Relaxed crystal structures

Bi6NbO12 (R-3), relaxed in r2SCAN:
{"group": "R-3", "cell": {"a": 10.322, "c": 9.462}, "sites": [["Bi", "18f", 0.0465, 0.2418, 0.6627], ["Nb", "3a", 0, 0, 0], ["O", "18f", 0.0412, 0.1772, 0.8824], ["O", "18f", 0.039, 0.202, 0.3845]]}

VSb6O12 (R-3), relaxed in r2SCAN:
{"group": "R-3", "cell": {"a": 10.369, "c": 9.246}, "sites": [["Sb", "18f", 0.0487, 0.2214, 0.6789], ["V", "3a", 0, 0, 0], ["O", "18f", 0.0433, 0.1666, 0.8842], ["O", "18f", 0.0398, 0.1832, 0.3726]]}

VAs6O12 (R-3), relaxed in r2SCAN:
{"group": "R-3", "cell": {"a": 10.142, "c": 9.162}, "sites": [["As", "18f", 0.043, 0.2011, 0.6936], ["V", "3a", 0, 0, 0], ["O", "18f", 0.0366, 0.1663, 0.8827], ["O", "18f", 0.0365, 0.1718, 0.3577]]}

TaAs6O12 (R-3), relaxed in r2SCAN:
{"group": "R-3", "cell": {"a": 10.332, "c": 9.369}, "sites": [["As", "18f", 0.0424, 0.1986, 0.6901], ["Ta", "3a", 0, 0, 0], ["O", "18f", 0.0374, 0.1703, 0.8762], ["O", "18f", 0.0359, 0.169, 0.357]]}

NbSb6O12 (R-3), relaxed in r2SCAN:
{"group": "R-3", "cell": {"a": 10.561, "c": 9.445}, "sites": [["Sb", "18f", 0.0479, 0.2182, 0.6764], ["Nb", "3a", 0, 0, 0], ["O", "18f", 0.0439, 0.171, 0.8788], ["O", "18f", 0.0391, 0.1798, 0.3711]]}

Bi6NbO12 (R-3), relaxed in PBEsol:
{"group": "R-3", "cell": {"a": 10.209, "c": 9.425}, "sites": [["Bi", "18f", 0.0471, 0.2482, 0.6589], ["Nb", "3a", 0, 0, 0], ["O", "18f", 0.0408, 0.18, 0.8839], ["O", "18f", 0.0396, 0.208, 0.3885]]}

VP6O12 (R-3), relaxed in r2SCAN:
{"group": "R-3", "cell": {"a": 10.331, "c": 9.107}, "sites": [["P", "18f", 0.0405, 0.1808, 0.7058], ["V", "3a", 0, 0, 0], ["O", "18f", 0.0365, 0.1622, 0.8789], ["O", "18f", 0.0349, 0.1557, 0.3433]]}
